Relaxed structures: P63/mmc Ti2AlC(0001) on Fd-3m YIr2(111)

3 cells of Ti2AlC(0001) on 1 of YIr2(111), with [01-10] along [10-1]; the film is strained by +0.5% and +0.5% in the plane and −0.2% along its normal. The learned potential PET-MAD placed the film on the substrate, for up to three pairs of terminations. DFT then relaxed up to 6 Å on each side of the interface, with the rest of the substrate held and the rest of the film rigid, and the same atoms of each slab alone.

The interface (6 Al, 6 C, 12 Ir, 12 Ti and 6 Y atoms), relaxed in r2SCAN+rVV10:
42
Lattice="5.3129 0 0 -2.6565 4.6011 0 0 0 40.32" pbc="T T F"
Y 0.008 3.064 7.346
Ir 1.307 0.744 8.758
Ir 4.02 0.748 8.762
Ir 2.662 3.098 8.757
Y 0.004 3.067 10.486
Ir 2.66 1.532 10.879
Y -2.655 4.6 11.474
Ir 2.656 0 13.076
Ir -1.328 2.301 13.076
Ir 1.328 2.301 13.076
Y 5.306 0.002 14.737
Ir 0.001 3.064 15.235
Y 2.658 1.533 15.754
Ir -0.04 1.545 17.394
Ir 1.332 3.822 17.388
Ir -1.32 3.865 17.386
Y 2.639 1.545 18.916
Ir 2.651 4.598 19.65
Ti 1.691 0.038 21.64
Ti 4.45 1.469 21.636
Ti 1.835 3.146 21.646
C 3.548 0.019 22.818
C 0.884 1.547 22.816
C -1.769 3.089 22.818
Ti 0.002 3.084 23.932
Ti 0.002 0.018 23.999
Ti 2.657 1.549 23.958
Al 1.77 0.015 26.223
Al -0.886 1.549 26.223
Al 1.77 3.083 26.223
Ti 0 0.013 28.468
Ti 2.657 1.547 28.468
Ti 0 3.081 28.468
C 3.542 0.013 29.61
C 0.886 1.546 29.61
C -1.771 3.08 29.61
Ti 1.771 0.013 30.768
Ti -0.885 1.547 30.768
Ti 1.771 3.08 30.768
Al 0.009 0.013 32.996
Al 2.665 1.547 32.996
Al 0.009 3.08 32.996

The strained slab of P63/mmc Ti2AlC(0001) alone (6 Al, 6 C and 12 Ti atoms), relaxed in r2SCAN+rVV10:
24
Lattice="5.3129 0 0 -2.6565 4.6011 0 0 0 25.6" pbc="T T F"
Ti 1.767 0.021 7.144
Ti -0.889 1.555 7.144
Ti 1.767 3.089 7.144
C 3.537 0.02 8.256
C 0.881 1.553 8.256
C -1.776 3.087 8.256
Ti -0.004 0.022 9.427
Ti 2.653 1.555 9.427
Ti -0.004 3.089 9.427
Al 1.763 0.016 11.684
Al -0.893 1.55 11.684
Al 1.763 3.084 11.684
Ti -0.007 0.015 13.929
Ti 2.65 1.548 13.929
Ti -0.007 3.082 13.929
C 3.535 0.014 15.071
C 0.879 1.547 15.071
C -1.778 3.081 15.071
Ti 1.764 0.014 16.229
Ti -0.892 1.548 16.229
Ti 1.764 3.082 16.229
Al 0.002 0.014 18.457
Al 2.658 1.548 18.457
Al 0.002 3.081 18.457

The interface (6 Al, 6 C, 12 Ir, 12 Ti and 6 Y atoms), relaxed in r2SCAN+rVV10:
42
Lattice="5.3129 0 0 -2.6565 4.6011 0 0 0 38.4" pbc="T T F"
Ir 1.322 0.755 7.073
Ir 4.009 0.752 7.071
Ir 2.66 3.083 7.067
Y 0.005 3.065 8.337
Ir 2.662 1.535 9.187
Y -2.653 4.599 9.65
Ir -1.306 2.31 11.284
Ir 1.316 2.305 11.289
Ir 0.004 4.584 11.286
Y 0 0 12.931
Ir -0.003 3.072 13.513
Y 2.656 1.535 13.921
Ir -0.001 1.525 15.661
Ir -1.332 3.839 15.663
Ir 1.337 3.841 15.664
Y 2.655 1.537 17.134
Ir -0.002 0.005 17.93
Y -0.001 3.071 18.206
Al 1.335 0.737 20.012
Al 4.013 0.79 20.01
Al 2.625 3.082 20.012
Ti 0.009 3.067 22.143
Ti 2.663 1.535 22.319
Ti -2.648 4.6 22.355
C 0.89 1.549 23.42
C -1.747 3.063 23.419
C 0.881 4.59 23.417
Ti -0.871 1.549 24.558
Ti 1.764 3.068 24.559
Ti -0.866 4.591 24.559
Al 0.01 0.004 26.825
Al 2.666 1.538 26.825
Al 0.01 3.072 26.825
Ti 1.78 0.003 29.08
Ti -0.876 1.537 29.08
Ti 1.78 3.071 29.08
C 3.551 0.003 30.224
C 0.894 1.536 30.224
C -1.762 3.07 30.224
Ti 0.008 0.002 31.367
Ti 2.664 1.536 31.367
Ti 0.008 3.069 31.367

The strained slab of P63/mmc Ti2AlC(0001) alone (6 Al, 6 C and 12 Ti atoms), relaxed in r2SCAN+rVV10:
24
Lattice="5.3129 0 0 -2.6565 4.6011 0 0 0 25.6" pbc="T T F"
Al 1.779 0.006 7.14
Al -0.878 1.54 7.141
Al 1.778 3.074 7.14
Ti 0.005 0.003 9.359
Ti 2.661 1.536 9.359
Ti 0.005 3.07 9.359
C 3.547 0.003 10.518
C 0.89 1.537 10.518
C -1.766 3.07 10.518
Ti 1.777 0.005 11.649
Ti -0.88 1.539 11.649
Ti 1.777 3.072 11.649
Al 0.005 0.005 13.916
Al 2.661 1.539 13.916
Al 0.005 3.072 13.916
Ti 1.775 0.004 16.171
Ti -0.881 1.537 16.171
Ti 1.775 3.071 16.171
C 3.546 0.003 17.316
C 0.889 1.537 17.316
C -1.767 3.071 17.316
Ti 0.003 0.003 18.458
Ti 2.659 1.536 18.458
Ti 0.003 3.07 18.458

The interface (6 Al, 6 C, 12 Ir, 12 Ti and 6 Y atoms), relaxed in r2SCAN+rVV10:
42
Lattice="5.3129 0 0 -2.6565 4.6011 0 0 0 40.32" pbc="T T F"
Y 0.008 3.064 7.443
Ir 1.307 0.744 8.855
Ir 4.02 0.748 8.859
Ir 2.662 3.098 8.854
Y 0.004 3.067 10.583
Ir 2.66 1.532 10.976
Y -2.655 4.6 11.571
Ir 2.656 0 13.173
Ir -1.328 2.301 13.173
Ir 1.328 2.301 13.173
Y 5.31 0.003 14.851
Ir 0.007 3.065 15.317
Y 2.663 1.531 15.926
Ir -0.003 1.554 17.496
Ir -1.318 3.828 17.492
Ir 1.311 3.825 17.494
Y 2.644 1.539 19.243
Ir 5.31 0 19.62
Al -0.183 1.529 21.551
Al 1.427 3.67 21.553
Al -1.237 3.994 21.55
Ti 2.656 1.531 23.689
Ti 0.001 3.064 23.828
Ti 2.656 4.599 23.894
C 3.533 0.007 24.964
C 0.9 1.534 24.963
C 3.537 3.05 24.962
Ti 1.783 0.007 26.099
Ti 4.415 1.538 26.099
Ti 1.774 3.051 26.099
Al 0.003 0.001 28.369
Al 2.659 1.535 28.369
Al 0.003 3.068 28.369
Ti 1.773 0 30.624
Ti -0.884 1.533 30.624
Ti 1.773 3.067 30.624
C 0.887 1.533 31.768
C -1.769 3.067 31.768
C 0.887 4.6 31.768
Ti 2.657 1.532 32.911
Ti 0 3.066 32.911
Ti -2.656 4.6 32.911
